Relaxed structures from a DFT study of an O vacancy near the interface of amorphous Al2O3 on amorphous SiO2

They can include metastable forms and reference structures, such as a clean host or a free molecule. Learned potentials proposed many of the starting structures, and made any amorphous part.

A periodic cell (Al52O147Si35, charge +2), relaxed in r2SCAN:
234
Lattice="11 0 0 0 11 0 0 0 24.3453" pbc="T T T"
Al 2.405 8.391 0.029
Al 5.369 1.006 0.134
Al 2.529 2.918 0.131
O 2.901 6.35 0.185
Si 7.14 7.413 0.214
O 1.08 1.962 0.378
Si 8.934 5.165 0.394
O 4.209 8.706 0.369
O 4.1 2.173 0.519
Al 6.041 4.813 0.569
O 2.376 10.285 0.599
Al 0.881 0.222 0.745
Al 10.552 2.822 0.835
O 7.693 4.348 1.138
O 9.486 1.547 1.183
O 6.105 6.541 1.178
Al 9.862 7.779 1.183
O 8.101 8.322 1.209
O 9.56 6.058 1.642
Al 3.837 10.021 1.592
O 5.142 0.197 1.746
O 1.888 7.985 1.693
O 2.682 3.745 1.76
Al 2.424 6.308 1.914
O 5.481 4.129 2.088
Al 4.209 2.968 2.172
O 10.955 3.563 2.4
Al 8.528 1.259 2.546
O 0.626 10.873 2.502
O 10.525 8.543 2.561
Al 7.423 9.096 2.778
Al 1.27 9.203 2.833
O 7.507 10.837 2.768
Al 5.487 6.768 2.904
Al 7.174 4.096 2.973
Al 10.363 5.174 2.963
O 1.239 5.554 2.985
O 5.826 8.458 2.975
O 7.117 2.27 3.109
Al 5.949 0.867 3.241
Al 1.559 3.691 3.172
O 3.741 6.423 3.168
O 3.073 9.882 3.171
O 4.444 2.014 3.64
O 8.801 4.375 3.683
Al 0.341 0.892 3.906
O 1.696 1.995 3.861
O 9.607 1.33 3.966
O 6.422 5.617 3.971
O 8.388 8.379 4.05
O 10.165 6.286 4.312
Al 10.199 8.017 4.273
O 2.784 4.066 4.455
O 0.966 8.588 4.489
Al 3.069 5.755 4.724
Al 3.874 10.309 4.657
O 5.559 10.85 4.676
Al 3.164 2.338 4.971
Al 9.12 5.192 5.292
Al 9.425 2.327 5.407
O 10.951 3.153 5.479
O 0.261 10.921 5.47
O 3.016 0.55 5.614
O 3.566 8.825 5.605
Al 7.873 8.251 5.739
Al 6.232 5.932 5.775
O 4.406 5.704 5.857
Al 1.876 8.36 5.92
O 2.011 6.61 6.043
O 8.411 3.639 6.051
O 8.075 6.423 6.112
O 6.117 7.716 6.132
O 9.832 8.37 6.147
O 7.973 10.049 6.092
Al 6.507 0.05 6.203
Al 9.705 10.404 6.416
Al 1.611 0.163 6.581
O 6.532 1.675 6.656
O 3.468 2.976 6.734
O 10.317 5.421 6.665
O 9.456 1.202 6.766
Al 4.744 8.526 6.852
Al 10.944 3.869 7.032
O 6.122 4.588 7.062
Al 7.159 3.159 7.152
O 5.63 9.976 7.237
Al 4.343 4.512 7.253
Al 9.694 6.873 7.433
O 1.713 9.517 7.354
Al 1.787 5.95 7.674
O 1.28 1.413 7.774
O 1.46 4.248 7.792
O 10.142 10.437 8.177
Al 10.489 1.261 8.327
Al 2.436 2.807 8.258
O 0.41 6.959 8.307
O 10.145 3.051 8.409
O 3.425 5.787 8.377
O 8.791 8.067 8.527
O 4.026 8.741 8.532
O 8.766 5.651 8.796
O 7.451 3.249 8.965
O 4.327 3.613 9.019
Al 2.462 9.385 8.995
Al 5.742 9.586 8.957
Al 8.959 9.666 9.21
O 7.346 10.331 9.348
Al 9.056 4.012 9.389
Al 7.769 6.955 9.425
O 5.132 0.206 9.57
O 6.236 7.889 9.598
Al 5.946 3.616 9.807
O 1.909 2.781 10.006
Al 0.357 7.06 10.025
O 2.523 10.855 10.005
Al 3.901 5.181 10.052
O 10.838 0.982 10.196
O 1.769 8.259 10.277
O 5.694 5.259 10.394
Al 6.715 0.616 10.472
O 1.631 5.828 10.531
O 9.549 9.812 10.823
Al 4.08 0.193 10.924
Al 1.519 1.253 10.857
O 9.947 4.141 10.923
O 8.303 1.163 10.975
O 3.991 6.859 10.967
O 5.889 2.35 11.063
Si 9.667 0.345 11.238
O 7.729 6.701 11.166
Al 5.856 6.983 11.198
O 10.21 7.275 11.213
Si 2.458 7.128 11.287
Al 1.412 3.959 11.411
O 3.278 4.238 11.666
O 5.64 10.879 11.877
O 3.02 0.892 12.107
O 7.641 3.893 12.057
O 0.911 2.329 12.247
Si 8.976 7.033 12.2
Si 9.205 4.236 12.383
Si 6.446 2.95 12.536
O 10.21 0.542 12.744
O 5.917 7.836 12.73
O 0.901 4.839 12.836
O 2.023 7.264 12.797
O 9.226 5.691 13.058
O 5.348 3.917 13.223
O 8.503 8.198 13.184
Si 3.736 4.058 13.27
O 6.788 1.657 13.434
Si 10.747 1.945 13.375
O 9.652 3.103 13.401
Si 6.014 0.223 13.461
Si 1.648 5.931 13.73
Si 3.197 1.095 13.752
Si 6.997 8.405 13.799
O 3.165 2.695 13.945
O 6.871 10.026 14.027
O 3.13 5.301 14.107
O 4.603 0.448 14.191
O 2.071 0.237 14.483
O 0.105 1.74 14.914
O 0.714 6.469 14.882
O 6.905 7.744 15.251
Si 1.023 0.643 15.673
O 0.205 10.389 16.201
Si 10.963 6.551 16.307
O 9.796 5.438 16.464
O 10.302 8.015 16.49
O 1.843 1.34 16.839
Si 6.819 7.849 16.87
O 5.363 7.279 17.265
O 7.064 9.425 17.3
Si 10.645 9.358 17.325
O 1.115 6.318 17.392
O 7.784 6.732 17.524
O 8.116 1.193 17.628
O 1.72 3.766 17.679
Si 8.81 5.514 17.769
O 3.177 8.338 17.934
O 8.155 4.015 17.956
O 9.4 9.989 18.104
Si 7.917 10.598 18.108
Si 1.869 2.246 18.166
Si 1.847 5.24 18.327
O 3.398 5.704 18.35
Si 4.19 7.131 18.331
O 0.688 9.01 18.483
Si 7.974 2.529 18.618
O 3.293 2.018 18.897
O 9.716 6.054 19.005
Si 2.187 9.008 19.019
O 0.73 1.736 19.221
O 6.49 2.294 19.26
O 2.613 10.522 19.281
O 7.233 10.768 19.576
O 1.072 5.171 19.753
O 9.023 2.45 19.877
O 4.723 7.317 19.865
Si 3.309 0.793 19.966
Si 6.306 0.964 20.192
O 4.806 0.415 20.297
Si 10.637 5.725 20.301
O 2.318 8.107 20.359
Si 0.772 1.412 20.832
O 9.678 4.723 21.121
Si 3.657 7.537 21.072
O 2.353 1.231 21.224
O 10.937 0.121 21.303
Si 9.557 3.147 21.256
O 10.989 6.851 21.364
O 0.057 2.631 21.605
O 6.626 1.361 21.697
O 3.39 6.195 21.914
O 4.259 8.652 22.073
O 9.903 8.971 22.144
O 8.568 2.841 22.494
Si 0.013 7.873 22.595
Si 10.088 10.51 22.556
O 8.656 0.216 22.768
Si 7.717 1.517 22.858
O 1.517 8.366 22.92
O 2.506 4.072 23.241
Si 3.45 5.364 23.29
Si 5.057 9.154 23.347
O 5.14 10.724 23.384
O 6.463 8.35 23.477
O 4.977 4.905 23.609
O 8.012 6.219 23.861
O 10.501 7.32 24.03
O 10.824 10.505 23.982
O 6.899 1.74 24.236
O 10.059 4.195 24.221

A periodic cell (Al52O147Si35, charge +1, net moment 1 μB), relaxed in r2SCAN:
234
Lattice="11 0 0 0 11 0 0 0 24.3453" pbc="T T T"
Al 2.398 8.405 0.037
Al 5.38 1.014 0.121
Al 2.505 2.912 0.126
O 2.882 6.352 0.21
Si 7.117 7.432 0.235
O 1.044 1.96 0.331
O 4.194 8.737 0.335
Si 8.889 5.172 0.424
O 4.098 2.182 0.485
Al 5.983 4.836 0.587
O 2.358 10.3 0.575
Al 0.846 0.218 0.692
Al 10.514 2.813 0.805
O 9.462 1.515 1.14
O 7.637 4.359 1.144
O 6.064 6.561 1.18
Al 9.836 7.759 1.235
O 8.082 8.325 1.237
Al 3.812 10.041 1.586
O 5.126 0.207 1.729
O 9.511 6.045 1.681
O 1.878 8.009 1.697
O 2.632 3.68 1.768
Al 2.379 6.326 1.936
O 5.425 4.128 2.087
Al 4.176 2.947 2.165
O 10.913 3.534 2.381
Al 8.492 1.269 2.509
O 0.603 10.872 2.455
O 10.505 8.547 2.59
Al 7.402 9.101 2.815
Al 1.247 9.208 2.846
O 7.483 10.843 2.767
Al 5.436 6.785 2.914
Al 7.123 4.115 2.996
Al 10.32 5.133 2.994
O 1.188 5.53 2.952
O 5.796 8.472 2.976
O 7.078 2.276 3.088
Al 5.923 0.861 3.25
Al 1.511 3.678 3.187
O 3.691 6.431 3.185
O 3.057 9.901 3.17
O 4.408 1.991 3.627
O 8.759 4.338 3.722
Al 0.298 0.875 3.865
O 9.591 1.383 3.907
O 1.635 1.994 3.912
O 6.372 5.625 3.941
O 8.38 8.402 4.079
O 10.151 6.273 4.317
Al 10.187 8.004 4.311
O 2.764 4.056 4.439
O 0.976 8.544 4.481
Al 3.861 10.286 4.676
O 5.539 10.859 4.692
Al 3.05 5.737 4.762
Al 3.154 2.326 4.97
Al 9.366 2.463 5.29
O 10.841 3.412 5.361
Al 9.138 5.217 5.356
O 0.215 10.88 5.392
O 2.982 0.525 5.618
O 3.562 8.793 5.605
Al 6.225 5.959 5.767
Al 7.872 8.238 5.785
O 4.396 5.731 5.854
Al 1.877 8.302 5.915
O 8.015 6.418 6.028
O 8.376 3.695 6.103
O 1.968 6.558 6.08
O 7.931 10.059 6.099
Al 6.471 0.067 6.249
O 6.103 7.748 6.176
O 9.825 8.371 6.167
Al 9.654 10.459 6.346
Al 1.546 0.107 6.543
O 9.454 1.283 6.612
O 6.525 1.703 6.669
O 3.539 2.981 6.694
O 10.331 5.527 6.746
Al 4.722 8.539 6.895
Al 10.94 3.939 7.001
O 6.112 4.641 7.042
Al 7.108 3.204 7.189
Al 4.355 4.591 7.318
O 1.65 9.457 7.304
O 5.548 10.03 7.278
O 1.175 1.482 7.58
Al 9.794 6.957 7.601
O 1.488 4.202 7.772
Al 1.776 5.941 7.768
Al 2.458 2.731 8.1
O 10.076 10.53 8.092
Al 10.412 1.346 8.187
O 10.086 3.133 8.348
O 3.442 5.913 8.366
O 0.471 6.989 8.489
O 8.747 8.153 8.508
O 3.981 8.749 8.542
O 8.721 5.748 8.774
O 7.371 3.354 9.004
O 4.357 3.764 9.015
Al 2.364 9.266 8.974
Al 5.669 9.644 9.029
Al 8.895 9.765 9.14
O 7.296 10.457 9.236
Al 8.99 4.097 9.349
Al 7.743 7.053 9.438
O 5.075 0.251 9.679
O 6.22 7.977 9.669
O 2.507 2.213 9.812
O 2.241 10.79 9.79
Al 5.889 3.725 9.92
O 10.747 1.125 10.036
Al 3.736 5.366 10.133
Al 3.625 0.832 10.298
O 1.684 5.419 10.303
Al 0.645 6.882 10.268
O 1.87 8.21 10.395
Al 6.712 0.642 10.504
O 5.616 5.352 10.51
O 9.5 9.932 10.748
Al 1.348 1.187 10.778
O 8.299 1.346 10.869
O 9.78 4.228 10.906
Si 9.611 0.475 11.111
O 5.803 2.368 11.134
O 4.01 6.972 11.133
O 7.783 6.796 11.171
Al 5.878 7.03 11.29
O 10.334 7.259 11.277
Al 1.475 4.174 11.552
O 3.284 4.175 11.747
Si 2.921 8.031 11.721
O 2.886 0.787 11.925
O 6.274 10.651 11.86
O 0.896 2.516 12.007
O 7.533 3.919 12.154
Si 9.042 7.082 12.21
Si 9.094 4.288 12.374
O 10.348 0.653 12.549
Si 6.406 2.891 12.628
O 0.865 5.009 12.911
O 2.085 7.352 12.909
O 5.998 7.763 12.888
O 9.171 5.723 13.083
Si 10.807 2.065 13.224
O 8.582 8.249 13.214
O 9.665 3.154 13.35
Si 3.723 3.955 13.336
Si 6.19 0.103 13.38
O 5.322 3.818 13.389
Si 3.222 0.938 13.537
O 6.85 1.615 13.498
O 4.652 0.319 13.85
Si 1.73 6.014 13.8
O 3.124 2.533 13.86
Si 7.093 8.384 13.911
O 3.126 5.211 14.173
O 6.877 9.969 14.277
O 2.135 0.093 14.375
O 0.292 1.797 14.714
O 0.866 6.52 15.024
O 7.096 7.657 15.352
Si 1.103 0.637 15.514
O 0.146 10.5 16.107
Si 0.048 6.583 16.403
O 9.85 5.498 16.517
O 10.419 8.062 16.569
O 1.943 1.32 16.687
Si 6.895 7.784 16.952
O 5.44 7.151 17.293
Si 10.708 9.474 17.296
O 7.086 9.365 17.406
O 8.134 1.167 17.626
O 1.116 6.275 17.556
O 1.611 3.673 17.713
O 7.864 6.726 17.698
Si 8.889 5.492 17.838
O 3.152 8.08 17.82
O 8.236 3.986 17.937
Si 1.849 2.125 18.075
O 9.443 10.008 18.121
Si 7.939 10.581 18.142
O 3.442 5.511 18.337
Si 4.218 6.952 18.3
Si 1.861 5.123 18.388
O 0.844 9.269 18.407
Si 8.025 2.512 18.6
O 3.241 1.972 18.886
Si 2.334 8.971 18.878
O 0.708 1.424 19.022
O 3.111 10.367 18.983
O 9.79 5.922 19.118
O 6.532 2.334 19.234
O 7.242 10.805 19.605
O 4.685 7.221 19.845
Si 3.38 0.678 19.86
O 9.066 2.409 19.867
O 1.159 5.061 19.853
Si 6.36 1.042 20.216
O 2.341 8.176 20.299
O 4.847 0.586 20.429
Si 10.715 5.591 20.407
Si 0.723 1.172 20.648
O 2.256 0.791 21.041
Si 3.641 7.549 21.05
O 10.666 0.09 21.194
Si 9.712 2.994 21.249
O 9.763 4.583 21.241
O 0.269 2.544 21.359
O 0.067 6.717 21.471
O 6.77 1.503 21.681
O 3.34 6.237 21.934
O 4.305 8.664 22.014
O 9.923 8.851 22.122
Si 9.99 10.403 22.514
O 8.939 2.488 22.574
Si 0.053 7.81 22.638
O 8.487 10.928 22.824
Si 7.799 1.386 22.9
O 1.548 8.355 22.909
O 2.489 4.084 23.247
Si 3.421 5.385 23.298
Si 5.057 9.175 23.317
O 5.161 10.746 23.345
O 6.455 8.364 23.486
O 4.956 4.934 23.595
O 8.009 6.25 23.884
O 10.828 10.528 23.871
O 10.554 7.335 24.105
O 6.939 1.703 24.235
O 10.006 4.21 24.231

A periodic cell (Al52O147Si35), relaxed in r2SCAN:
234
Lattice="11 0 0 0 11 0 0 0 24.3453" pbc="T T T"
Al 5.328 0.977 0.148
Al 2.365 8.379 0.06
Al 2.469 2.884 0.166
O 2.837 6.303 0.214
Si 7.098 7.392 0.256
O 1.021 1.915 0.382
Si 8.866 5.121 0.42
O 4.177 8.652 0.373
O 4.048 2.139 0.53
Al 5.959 4.793 0.593
O 2.392 10.255 0.616
Al 0.891 0.174 0.773
Al 10.483 2.773 0.846
O 9.387 1.515 1.169
O 7.612 4.327 1.151
O 6.024 6.524 1.172
Al 9.821 7.733 1.248
O 8.057 8.278 1.268
Al 3.845 9.952 1.645
O 9.528 6.001 1.65
O 1.815 7.956 1.698
O 5.122 0.166 1.756
O 2.593 3.676 1.791
Al 2.337 6.273 1.95
O 5.397 4.088 2.088
Al 4.133 2.93 2.203
O 10.883 3.52 2.393
O 0.611 10.818 2.51
Al 8.47 1.253 2.57
O 10.476 8.511 2.621
Al 7.369 9.078 2.846
O 7.463 10.821 2.801
Al 5.381 6.766 2.907
O 5.744 8.463 2.934
Al 1.231 9.141 2.894
Al 7.094 4.1 3.011
Al 10.279 5.113 3.018
O 1.152 5.505 2.996
O 7.049 2.255 3.117
Al 1.465 3.649 3.231
O 3.642 6.409 3.185
O 3.051 9.812 3.205
Al 5.898 0.835 3.295
O 4.385 1.955 3.642
O 8.723 4.341 3.714
Al 0.291 0.822 3.917
O 9.589 1.355 3.947
O 1.613 1.956 3.915
O 6.35 5.627 3.9
O 8.339 8.405 4.12
O 10.103 6.265 4.322
O 2.732 4.021 4.449
Al 10.15 7.99 4.358
O 0.955 8.492 4.526
Al 3.841 10.225 4.719
O 5.517 10.812 4.731
Al 2.971 5.716 4.793
Al 3.132 2.288 4.989
Al 9.394 2.425 5.35
O 10.84 3.414 5.353
Al 9.091 5.21 5.373
O 0.203 10.843 5.438
O 2.952 0.48 5.608
Al 6.186 5.96 5.737
O 3.529 8.757 5.666
O 4.391 5.669 5.763
Al 7.852 8.216 5.841
O 7.943 6.397 5.988
Al 1.841 8.253 5.984
O 8.376 3.656 6.093
O 1.962 6.53 6.178
O 6.061 7.752 6.214
O 9.799 8.362 6.203
O 7.905 10.037 6.172
Al 6.433 0.023 6.315
Al 9.64 10.434 6.421
Al 1.546 0.077 6.581
O 9.487 1.268 6.674
O 6.521 1.667 6.68
O 3.572 2.908 6.673
O 10.258 5.533 6.749
Al 10.966 3.986 6.99
O 6.109 4.604 6.968
Al 4.677 8.505 6.975
Al 7.099 3.182 7.17
Al 4.367 4.537 7.232
O 1.619 9.438 7.351
O 5.462 10.04 7.368
O 1.232 1.44 7.631
O 1.573 4.211 7.588
Al 9.857 6.93 7.721
Al 1.872 5.906 7.976
Al 2.486 2.76 8.123
O 3.654 5.927 8.249
O 10.089 10.519 8.153
Al 10.46 1.35 8.262
O 10.147 3.157 8.37
O 0.463 6.936 8.585
O 8.763 8.135 8.569
O 3.933 8.692 8.605
O 8.739 5.704 8.823
O 7.336 3.364 8.961
O 4.336 3.676 8.965
Al 2.315 9.243 9.016
Al 5.66 9.582 9.11
Al 8.905 9.76 9.209
O 7.275 10.424 9.213
Al 8.972 4.027 9.387
Al 7.757 7.003 9.459
O 6.223 7.914 9.654
O 2.056 2.673 9.839
Al 5.855 3.643 9.895
O 1.883 5.392 9.88
O 2.411 10.778 9.863
Al 3.833 5.389 10.016
O 10.9 1.087 10.081
O 5.104 10.865 10.248
O 8.424 1.453 10.421
O 1.849 8.137 10.42
Al 6.82 0.627 10.508
O 5.674 5.298 10.451
Al 0.69 6.73 10.451
Al 1.565 1.215 10.675
O 9.499 10.027 10.809
O 9.703 4.191 10.975
Si 9.633 0.597 11.053
Al 1.631 4.006 11.069
O 4.021 6.916 11.102
O 5.98 2.404 11.214
O 7.741 6.761 11.205
O 10.251 7.369 11.193
Al 3.702 10.492 11.236
Al 5.863 6.98 11.256
O 3.369 4.17 11.579
Si 3.054 8.148 11.636
O 7.061 10.842 12.026
O 2.5 0.569 12.117
O 1.008 2.596 12.05
O 1.011 5.491 12.087
Si 9.015 7.162 12.183
Si 9.232 4.345 12.52
O 10.043 0.97 12.571
O 7.737 3.765 12.596
Si 6.396 2.957 12.749
O 5.914 7.84 12.805
O 4.628 0.108 13.046
O 2.311 7.573 12.984
O 9.235 5.842 13.095
Si 10.933 2.159 13.207
Si 3.725 3.982 13.158
O 8.489 8.329 13.175
O 5.328 4.058 13.291
Si 6.283 0.14 13.352
Si 1.688 6.129 13.434
Si 3.264 0.903 13.525
O 10.107 3.478 13.565
O 3.379 2.486 13.731
O 6.489 1.703 13.785
Si 6.997 8.418 13.856
O 2.863 5.097 13.952
O 6.64 9.954 14.366
O 0.544 1.575 14.566
O 0.623 6.361 14.608
O 2.639 0.132 14.78
O 7.025 7.612 15.256
Si 1.278 0.562 15.581
O 0.404 10.291 16.007
Si 10.996 6.494 16.087
O 10.371 7.973 16.327
O 9.825 5.412 16.392
Si 6.899 7.802 16.85
O 1.7 1.339 16.892
O 1.191 6.271 17.143
Si 10.759 9.316 17.139
O 5.433 7.294 17.29
O 7.161 9.378 17.264
O 8.187 1.185 17.555
O 7.831 6.69 17.556
O 1.725 3.767 17.674
Si 8.889 5.495 17.727
O 8.249 3.989 17.943
O 9.526 10.02 17.887
O 3.259 8.374 17.953
Si 8.023 10.575 18.003
Si 1.852 2.256 18.181
Si 1.882 5.28 18.2
O 3.438 5.719 18.232
Si 4.24 7.133 18.323
O 0.744 8.945 18.352
Si 8.048 2.494 18.573
O 3.305 1.999 18.85
O 9.801 6.059 18.947
Si 2.201 9.001 18.995
O 6.56 2.25 19.208
O 0.757 1.798 19.298
O 2.555 10.529 19.293
O 7.344 10.732 19.483
O 1.162 5.318 19.66
O 9.084 2.379 19.839
Si 3.344 0.779 19.922
O 4.699 7.241 19.888
O 4.855 0.345 20.129
Si 6.367 0.89 20.098
Si 10.703 5.74 20.254
O 2.308 8.104 20.342
Si 0.838 1.395 20.883
O 9.789 4.655 21.011
Si 3.622 7.5 21.083
O 2.442 1.249 21.216
Si 9.576 3.101 21.223
O 0.069 0.054 21.325
O 10.964 6.821 21.392
O 6.637 1.223 21.624
O 0.034 2.542 21.689
O 3.317 6.171 21.935
O 4.259 8.608 22.07
O 9.904 8.97 22.133
O 8.473 2.873 22.38
Si 10.986 7.856 22.623
Si 10.139 10.502 22.557
O 8.744 0.289 22.717
Si 7.698 1.509 22.794
O 1.502 8.328 22.932
O 2.452 4.033 23.26
Si 3.387 5.334 23.316
Si 5.026 9.122 23.364
O 5.087 10.694 23.388
O 6.449 8.349 23.511
O 4.921 4.882 23.605
O 7.975 6.206 23.888
O 10.836 10.467 23.996
O 6.843 1.717 24.146
O 10.454 7.347 24.062
O 9.961 4.132 24.212

A periodic cell (Al52O147Si35, charge +2), relaxed in HSE06:
234
Lattice="11 0 0 0 11 0 0 0 24.3453" pbc="T T T"
Al 2.388 8.392 0.044
Al 5.37 1.014 0.128
Al 2.525 2.917 0.144
O 2.898 6.348 0.207
Si 7.127 7.417 0.237
O 1.071 1.967 0.387
Si 8.914 5.166 0.407
O 4.186 8.725 0.373
O 4.099 2.177 0.524
Al 6.027 4.825 0.587
O 2.34 10.284 0.612
Al 0.848 0.23 0.755
Al 10.542 2.823 0.849
O 9.499 1.534 1.209
O 7.675 4.356 1.155
O 6.091 6.547 1.197
Al 9.851 7.777 1.192
O 8.093 8.317 1.229
O 9.559 6.055 1.643
Al 3.812 10.047 1.584
O 5.133 0.207 1.743
O 1.885 7.985 1.709
O 2.677 3.732 1.774
Al 2.422 6.312 1.933
O 5.472 4.128 2.1
Al 4.205 2.963 2.179
O 10.95 3.566 2.409
O 0.613 10.878 2.515
Al 8.522 1.256 2.558
O 10.525 8.541 2.563
Al 7.418 9.097 2.793
Al 1.265 9.211 2.836
O 7.496 10.838 2.774
Al 5.482 6.767 2.924
Al 7.163 4.098 2.981
Al 10.358 5.173 2.967
O 1.235 5.548 2.988
O 5.833 8.449 3.001
O 7.11 2.269 3.107
Al 5.941 0.868 3.241
Al 1.554 3.693 3.18
O 3.737 6.422 3.187
O 3.069 9.897 3.171
O 4.434 2.011 3.646
O 8.791 4.379 3.688
Al 0.332 0.899 3.916
O 1.686 2.001 3.874
O 9.597 1.329 3.979
O 6.413 5.611 3.982
O 8.395 8.393 4.059
O 10.158 6.289 4.308
Al 10.198 8.018 4.277
O 2.779 4.065 4.465
O 0.962 8.594 4.494
Al 3.076 5.75 4.741
Al 3.869 10.324 4.655
O 5.553 10.861 4.683
Al 3.154 2.34 4.976
Al 9.113 5.2 5.291
Al 9.42 2.334 5.41
O 10.94 3.163 5.475
O 0.255 10.922 5.475
O 3.006 0.556 5.618
O 3.567 8.841 5.605
Al 7.875 8.251 5.744
Al 6.229 5.933 5.783
O 4.407 5.7 5.874
Al 1.882 8.366 5.919
O 8.415 3.646 6.059
O 8.066 6.425 6.109
O 2.021 6.618 6.052
O 6.117 7.719 6.138
O 7.972 10.049 6.095
Al 6.51 0.054 6.205
O 9.827 8.369 6.151
Al 9.699 10.412 6.416
Al 1.603 0.162 6.584
O 6.549 1.676 6.654
O 3.462 2.977 6.747
O 10.312 5.434 6.659
O 9.454 1.208 6.764
Al 4.748 8.541 6.844
Al 10.924 3.877 7.025
O 6.123 4.584 7.056
Al 7.161 3.162 7.155
O 5.637 9.983 7.243
Al 4.349 4.504 7.268
Al 9.697 6.88 7.438
O 1.72 9.519 7.356
Al 1.785 5.947 7.677
O 1.271 1.414 7.77
O 1.442 4.249 7.781
Al 2.408 2.811 8.243
O 10.133 10.448 8.172
Al 10.484 1.268 8.319
O 0.411 6.953 8.317
O 10.139 3.057 8.405
O 3.415 5.765 8.385
O 8.796 8.073 8.529
O 4.033 8.739 8.523
O 8.77 5.664 8.791
O 7.457 3.262 8.964
O 4.362 3.62 9.025
Al 2.472 9.379 8.995
Al 5.748 9.576 8.959
Al 8.962 9.67 9.209
Al 9.055 4.025 9.38
Al 7.777 6.963 9.427
O 7.346 10.317 9.363
O 5.137 0.186 9.584
O 6.239 7.881 9.598
Al 5.967 3.615 9.824
O 1.926 2.783 9.999
Al 3.924 5.171 10.05
Al 0.36 7.056 10.034
O 2.528 10.847 10.008
O 10.842 0.988 10.184
O 1.783 8.246 10.275
O 5.71 5.257 10.407
Al 6.716 0.597 10.488
O 1.629 5.823 10.538
Al 1.523 1.254 10.844
O 9.568 9.816 10.813
Al 4.081 0.183 10.929
O 9.918 4.149 10.917
O 8.305 1.149 10.968
O 3.998 6.846 10.957
O 5.902 2.339 11.07
Si 9.675 0.347 11.225
O 7.737 6.706 11.164
Al 5.864 6.975 11.195
O 10.213 7.282 11.218
Si 2.468 7.112 11.281
Al 1.446 3.958 11.416
O 3.295 4.236 11.669
O 5.635 10.871 11.887
O 3.021 0.889 12.103
O 7.634 3.885 12.083
O 0.918 2.331 12.231
Si 8.979 7.033 12.202
Si 9.198 4.235 12.38
Si 6.449 2.931 12.549
O 10.221 0.548 12.726
O 5.914 7.821 12.725
O 0.925 4.831 12.837
O 2.046 7.253 12.794
O 9.229 5.689 13.052
O 5.348 3.889 13.238
O 8.493 8.187 13.191
Si 3.742 4.048 13.275
O 6.791 1.637 13.442
Si 10.756 1.947 13.36
O 9.667 3.106 13.391
Si 6.008 0.211 13.469
Si 3.196 1.089 13.746
Si 1.667 5.925 13.729
Si 6.985 8.389 13.799
O 3.159 2.687 13.938
O 6.854 10.007 14.03
O 3.144 5.292 14.111
O 4.598 0.447 14.193
O 2.071 0.227 14.47
O 0.11 1.732 14.896
O 0.73 6.465 14.874
O 6.88 7.727 15.247
Si 1.028 0.641 15.658
O 0.219 10.39 16.2
Si 10.977 6.549 16.297
O 9.806 5.443 16.453
O 10.328 8.016 16.479
O 1.851 1.353 16.809
Si 6.814 7.838 16.866
O 5.367 7.274 17.284
O 7.072 9.414 17.283
Si 10.659 9.356 17.317
O 1.125 6.308 17.38
O 7.784 6.721 17.505
O 8.116 1.184 17.599
O 1.712 3.763 17.686
Si 8.813 5.509 17.75
O 8.162 4.008 17.922
O 3.18 8.319 17.944
Si 1.873 2.24 18.146
O 9.405 9.985 18.08
Si 7.922 10.591 18.082
Si 1.845 5.237 18.327
Si 4.191 7.114 18.343
O 3.398 5.691 18.354
O 0.697 9.013 18.48
Si 7.979 2.523 18.583
O 3.297 2.014 18.871
O 9.708 6.049 18.991
Si 2.195 9.003 19.019
O 0.741 1.708 19.193
O 6.499 2.292 19.229
O 2.628 10.516 19.259
O 7.232 10.766 19.543
O 1.062 5.187 19.746
O 9.031 2.449 19.837
Si 3.313 0.793 19.939
O 4.716 7.294 19.878
Si 6.31 0.963 20.158
O 4.81 0.421 20.266
Si 10.623 5.727 20.292
O 2.327 8.119 20.368
Si 0.779 1.412 20.805
O 9.662 4.716 21.096
Si 3.657 7.534 21.084
O 2.357 1.228 21.194
Si 9.562 3.14 21.217
O 10.934 0.141 21.302
O 10.968 6.84 21.371
O 0.072 2.65 21.548
O 6.631 1.35 21.663
O 3.385 6.2 21.936
O 4.271 8.646 22.078
O 9.92 8.978 22.122
O 8.588 2.807 22.456
Si 10.088 10.513 22.544
Si 0.001 7.868 22.596
O 8.646 0.196 22.755
Si 7.717 1.501 22.825
O 1.506 8.341 22.938
O 2.506 4.076 23.261
Si 3.445 5.368 23.31
Si 5.045 9.16 23.357
O 5.118 10.729 23.39
O 6.451 8.364 23.511
O 4.971 4.912 23.625
O 7.988 6.219 23.882
O 10.464 7.335 24.027
O 10.816 10.516 23.97
O 6.9 1.733 24.2
O 10.022 4.182 24.235
